Relaxed surfaces of ScIn2Na3S6 (C2/m)

Miller indices refer to the conventional cell with roughly a = 6.6 Å, b = 11.4 Å, c = 7.0 Å, beta = 108.3°. A slab's termination, or an adsorbate's site, needn't be the most stable one. Unless it was free, the lattice is the bulk crystal's, which may come from another functional.

A (10-1) slab (8 In, 12 Na, 24 S and 4 Sc atoms), relaxed in r2SCAN:
48
Lattice="7.9467 0 0 0 11.4139 0 0 0 23.39" pbc="T T F"
S 6.197 0 7.327
S 6.154 3.832 7.409
S 6.154 7.582 7.409
Na 3.955 1.931 7.494
Na 3.948 5.707 7.536
Na 3.955 9.483 7.494
S 1.753 0 7.689
S 1.714 3.811 7.65
S 1.714 7.603 7.65
In 7.83 1.908 7.803
Sc 7.806 5.707 7.835
In 7.83 9.506 7.803
Na 5.777 0 10.226
Na 5.763 3.778 10.239
Na 5.763 7.636 10.239
Sc 1.833 0 10.293
In 1.836 3.801 10.299
S 7.904 5.707 10.315
In 1.836 7.613 10.299
S 0.001 1.881 10.351
S 3.624 1.881 10.404
S 3.618 5.707 10.424
S 0.001 9.533 10.351
S 3.624 9.533 10.404
S 1.846 0 12.966
S 1.841 3.826 12.986
S 5.463 3.826 13.039
S 1.841 7.588 12.986
S 5.463 7.588 13.039
S 5.507 0 13.075
In 3.629 1.906 13.091
Sc 3.632 5.707 13.097
In 3.629 9.508 13.091
Na 7.648 1.929 13.151
Na 7.635 5.707 13.164
Na 7.648 9.485 13.151
Sc 5.605 0 15.555
In 5.582 3.799 15.587
In 5.582 7.615 15.587
S 3.751 1.896 15.74
S 3.712 5.707 15.701
S 3.751 9.518 15.74
Na 1.517 0 15.854
Na 1.51 3.776 15.896
Na 1.51 7.638 15.896
S 7.257 1.875 15.981
S 7.257 9.539 15.981
S 7.215 5.707 16.063

A (131) slab (8 In, 12 Na, 24 S and 4 Sc atoms), relaxed in r2SCAN:
48
Lattice="8.8104 0 0 3.8813 10.2947 0 0 0 23.3912" pbc="T T F"
S 6.93 0.158 7.331
S 5.3 3.628 7.406
S 3.682 7.004 7.409
Na 8.1 2.849 7.509
Na 6.494 6.271 7.517
Na 4.844 9.68 7.494
S 2.147 2.085 7.65
S 9.318 5.515 7.652
S 7.658 8.938 7.694
In 4.628 1.172 7.811
Sc 2.997 4.6 7.829
In 10.162 8.022 7.808
Na 7.315 0.326 10.214
Na 5.669 3.764 10.238
In 2.045 2.025 10.297
S 2.909 4.557 10.308
In 9.202 5.468 10.297
Na 4.004 7.209 10.256
Sc 7.578 8.903 10.303
S 4.533 1.096 10.359
S 8.419 2.972 10.412
S 6.769 6.434 10.413
S 10.039 7.992 10.357
S 5.146 9.821 10.405
S 7.564 0.478 13.032
S 2.021 2.047 12.986
S 5.939 3.876 13.035
S 9.209 5.434 12.978
S 7.558 8.896 12.979
Sc 8.399 2.965 13.088
Na 3.163 4.659 13.135
In 6.776 6.4 13.094
S 4.258 7.31 13.083
In 5.122 9.843 13.095
Na 4.781 1.247 13.178
Na 10.308 8.104 13.153
In 7.468 0.401 15.581
In 5.816 3.846 15.583
Sc 4.171 7.268 15.562
S 8.319 2.93 15.698
S 6.66 6.353 15.74
S 5.02 9.783 15.741
Na 2.324 2.188 15.897
Na 9.483 5.597 15.874
Na 7.878 9.019 15.882
S 3.485 4.864 15.982
S 10.678 8.24 15.985
S 5.166 1.415 16.06

A (11-1) slab (6 In, 9 Na, 18 S and 3 Sc atoms), relaxed in r2SCAN:
36
Lattice="6.5898 0 0 2.1967 7.637 0 0 0 29.5165" pbc="T T F"
S 6.859 1.536 7.405
Na 5.894 4.11 8.091
In 4.89 0.674 8.498
S 5.144 6.838 8.71
S 3.668 2.795 9.117
Sc 1.581 1.332 9.584
Na 2.812 5.273 9.917
S 6.142 0.094 10.646
S 7.1 3.568 10.667
Na 6.062 6.184 11.397
In 4.9 2.428 11.513
S 2.744 1.118 12.116
S 3.845 4.638 12.421
In 1.639 3.306 13.076
Na 2.749 7.161 13.175
S 6.023 2.066 13.85
S 7.121 5.515 14.035
Na 3.844 0.446 14.758
Sc 4.942 4.265 14.758
S 2.764 3.014 15.482
S 3.861 6.463 15.667
Na 0.546 1.368 16.342
In 1.656 5.224 16.44
S 6.04 3.892 17.096
S 7.14 7.411 17.4
In 4.984 6.102 18.004
Na 3.823 2.346 18.119
S 2.785 4.962 18.849
S 1.546 0.799 18.871
Na 7.073 3.256 19.6
Sc 8.303 7.198 19.933
S 6.217 5.735 20.399
S 4.741 1.692 20.807
In 2.798 0.219 21.018
Na 3.99 4.42 21.426
S 3.026 6.993 22.112

A (001) slab (8 In, 12 Na, 24 S and 4 Sc atoms), relaxed in r2SCAN with the first 18 atoms held:
48
Lattice="6.5898 0 0 0 11.4139 0 0 0 28.1435" pbc="T T F"
S 3.854 0.969 12.216
S 0.529 2.854 12.216
S 3.854 4.738 12.218
S 0.559 6.675 12.216
S 3.824 8.561 12.216
S 0.559 10.445 12.218
Na 6.041 0.951 14.072
Na 2.729 2.844 14.072
Na 6.057 4.765 14.072
Na 2.746 6.658 14.072
Na 6.024 8.551 14.072
Na 2.762 10.472 14.072
S 1.638 0.934 15.927
S 4.932 2.871 15.926
S 1.667 4.755 15.927
S 4.933 6.641 15.927
S 1.637 8.578 15.926
S 4.962 10.462 15.927
Na 0.533 10.367 7.846
Na 0.6 2.846 7.902
Na 3.867 4.932 7.872
S 6.026 0.96 9.278
S 2.816 2.882 9.272
S 6.045 4.731 9.303
S 2.715 6.716 9.324
S 6.044 8.528 9.319
S 2.74 10.469 9.305
Sc 1.639 8.576 10.743
In 4.932 10.412 10.732
In 1.658 0.914 10.756
Sc 4.947 2.845 10.794
In 1.671 4.8 10.765
In 4.921 6.688 10.759
In 3.83 0.963 17.355
In 0.533 2.888 17.386
Sc 3.86 4.806 17.399
In 0.566 6.635 17.424
In 3.868 8.534 17.383
Sc 0.532 10.412 17.362
S 6 4.732 18.845
S 2.782 6.682 18.824
S 6.068 8.546 18.812
S 2.699 10.478 18.847
S 6.007 0.901 18.862
S 2.754 2.916 18.868
Na 1.63 1.01 20.236
Na 1.6 4.911 20.299
Na 4.893 10.31 20.27

A (001) slab (8 In, 12 Na, 24 S and 4 Sc atoms), relaxed in r2SCAN:
48
Lattice="6.5898 0 0 0 11.4139 0 0 0 28.1435" pbc="T T F"
Na 3.841 0.935 7.899
Na 3.84 4.773 7.899
Na 3.883 8.56 7.886
S 6.053 0.975 9.321
S 2.758 2.853 9.313
S 6.053 4.733 9.321
S 2.705 6.683 9.287
S 6.088 8.56 9.299
S 2.705 10.438 9.286
In 4.97 6.66 10.732
In 4.972 10.459 10.731
In 1.622 0.947 10.778
Sc 4.976 2.855 10.777
In 1.623 4.759 10.779
Sc 1.617 8.562 10.771
S 3.837 0.96 12.204
S 0.534 2.853 12.244
S 3.836 4.746 12.207
S 0.572 6.68 12.231
S 3.826 8.561 12.192
S 0.573 10.442 12.233
Na 6.02 0.938 14.081
Na 2.748 2.837 14.066
Na 6.038 4.772 14.077
Na 2.766 6.671 14.062
Na 6.004 8.556 14.077
Na 2.783 10.467 14.066
S 1.625 0.929 15.913
S 4.951 2.863 15.936
S 1.663 4.756 15.9
S 4.95 6.649 15.939
S 1.624 8.581 15.911
S 4.961 10.462 15.951
In 3.817 0.949 17.411
In 0.574 2.85 17.364
Sc 3.811 4.754 17.366
In 0.575 6.662 17.365
In 3.814 8.563 17.412
Sc 0.58 10.461 17.373
S 2.733 2.877 18.823
S 6.028 4.756 18.83
S 2.734 6.634 18.822
S 2.698 10.463 18.845
S 6.082 0.926 18.857
S 6.081 8.585 18.858
Na 4.947 2.836 20.244
Na 4.946 6.674 20.245
Na 4.904 10.463 20.257

A (131) slab (12 In, 18 Na, 36 S and 6 Sc atoms), relaxed in r2SCAN with the first 24 atoms held:
72
Lattice="8.8104 0 0 3.8813 10.2947 0 0 0 28.8824" pbc="T T F"
S 7.586 8.905 12.941
S 2.04 2.051 12.966
S 9.223 5.451 12.967
Na 4.804 1.256 13.082
Sc 8.4 2.967 13.068
Na 3.185 4.678 13.055
In 6.758 6.398 13.067
Na 10.34 8.114 13.068
In 5.112 9.831 13.07
S 7.576 0.483 13.17
S 5.949 3.883 13.171
S 4.284 7.323 13.196
S 8.408 2.971 15.687
S 6.743 6.411 15.711
S 5.116 9.812 15.713
In 7.58 0.464 15.812
Na 2.351 2.18 15.814
In 5.934 3.897 15.816
Na 9.506 5.617 15.828
Sc 4.292 7.328 15.814
Na 7.888 9.039 15.8
S 5.106 1.389 15.941
S 3.469 4.844 15.915
S 10.652 8.244 15.917
S 6.936 0.159 7.331
S 5.302 3.627 7.409
S 3.684 7.003 7.408
Na 8.098 2.846 7.516
Na 6.494 6.268 7.51
Na 4.84 9.68 7.492
S 2.143 2.084 7.653
S 9.317 5.511 7.655
S 7.66 8.938 7.682
In 4.632 1.171 7.793
Sc 3.001 4.601 7.818
In 10.165 8.023 7.791
Na 7.317 0.326 10.258
S 4.536 1.094 10.335
In 2.044 2.023 10.296
Na 5.669 3.765 10.281
S 2.91 4.557 10.294
In 9.202 5.47 10.299
Na 4.006 7.208 10.293
S 10.041 7.994 10.333
Sc 7.576 8.901 10.299
S 8.405 2.967 10.419
S 6.761 6.425 10.402
S 5.135 9.817 10.396
S 7.557 0.477 18.486
S 2.651 2.3 18.549
S 5.931 3.869 18.481
S 4.287 7.328 18.464
S 8.156 9.2 18.547
Sc 5.116 1.394 18.584
Na 8.685 3.087 18.589
In 3.489 4.825 18.583
S 9.782 5.738 18.588
Na 7.023 6.53 18.602
In 10.648 8.272 18.587
Na 5.375 9.968 18.624
In 2.527 2.271 21.091
Sc 9.691 5.694 21.064
In 8.06 9.124 21.089
S 5.032 1.357 21.2
S 3.375 4.784 21.227
S 10.549 8.211 21.229
Na 7.851 0.615 21.391
Na 6.198 4.027 21.372
Na 4.594 7.449 21.367
S 9.007 3.291 21.474
S 7.39 6.668 21.474
S 5.756 10.136 21.551

A (10-1) slab (12 In, 18 Na, 36 S and 6 Sc atoms), relaxed in r2SCAN with the first 24 atoms held:
72
Lattice="7.9467 0 0 0 11.4139 0 0 0 28.8811" pbc="T T F"
S 1.811 0 12.941
S 1.829 3.822 12.966
S 1.829 7.592 12.966
In 3.643 1.9 13.068
Na 7.617 1.921 13.068
Sc 3.643 5.707 13.068
Na 7.617 5.707 13.068
In 3.643 9.514 13.068
Na 7.617 9.492 13.068
S 5.476 0 13.194
S 5.457 3.822 13.17
S 5.457 7.592 13.17
S 3.651 1.885 15.711
S 3.633 5.707 15.687
S 3.651 9.528 15.711
Na 1.492 0 15.813
Sc 5.465 0 15.813
Na 1.492 3.785 15.813
In 5.465 3.807 15.813
Na 1.492 7.628 15.813
In 5.465 7.607 15.813
S 7.279 1.885 15.915
S 7.297 5.707 15.94
S 7.279 9.528 15.915
S 6.184 0 7.324
S 6.148 3.833 7.41
S 6.148 7.581 7.41
Na 3.955 1.928 7.491
Na 3.947 5.707 7.533
Na 3.955 9.486 7.491
S 1.745 0 7.682
S 1.712 3.81 7.652
S 1.712 7.604 7.652
In 7.82 1.907 7.787
Sc 7.797 5.707 7.82
In 7.82 9.507 7.787
Sc 1.828 0 10.296
Na 5.774 0 10.273
S 7.941 1.88 10.331
In 1.835 3.798 10.298
Na 5.762 3.777 10.281
S 7.902 5.707 10.297
In 1.835 7.615 10.298
Na 5.762 7.637 10.281
S 7.941 9.533 10.331
S 3.63 1.88 10.396
S 3.634 5.707 10.422
S 3.63 9.534 10.396
S 5.474 0 18.459
S 1.167 3.827 18.55
S 5.478 3.827 18.485
S 1.167 7.587 18.55
S 5.478 7.587 18.485
S 1.206 0 18.584
Na 3.346 1.93 18.6
In 7.273 1.909 18.583
Na 3.334 5.707 18.608
Sc 7.28 5.707 18.585
Na 3.346 9.484 18.6
In 7.273 9.505 18.583
Sc 1.312 0 21.061
In 1.288 3.8 21.094
In 1.288 7.614 21.094
S 7.396 1.897 21.229
S 7.364 5.707 21.199
S 7.396 9.517 21.229
Na 5.161 0 21.348
Na 5.153 3.779 21.39
Na 5.153 7.635 21.39
S 2.961 1.874 21.471
S 2.961 9.54 21.471
S 2.924 5.707 21.557
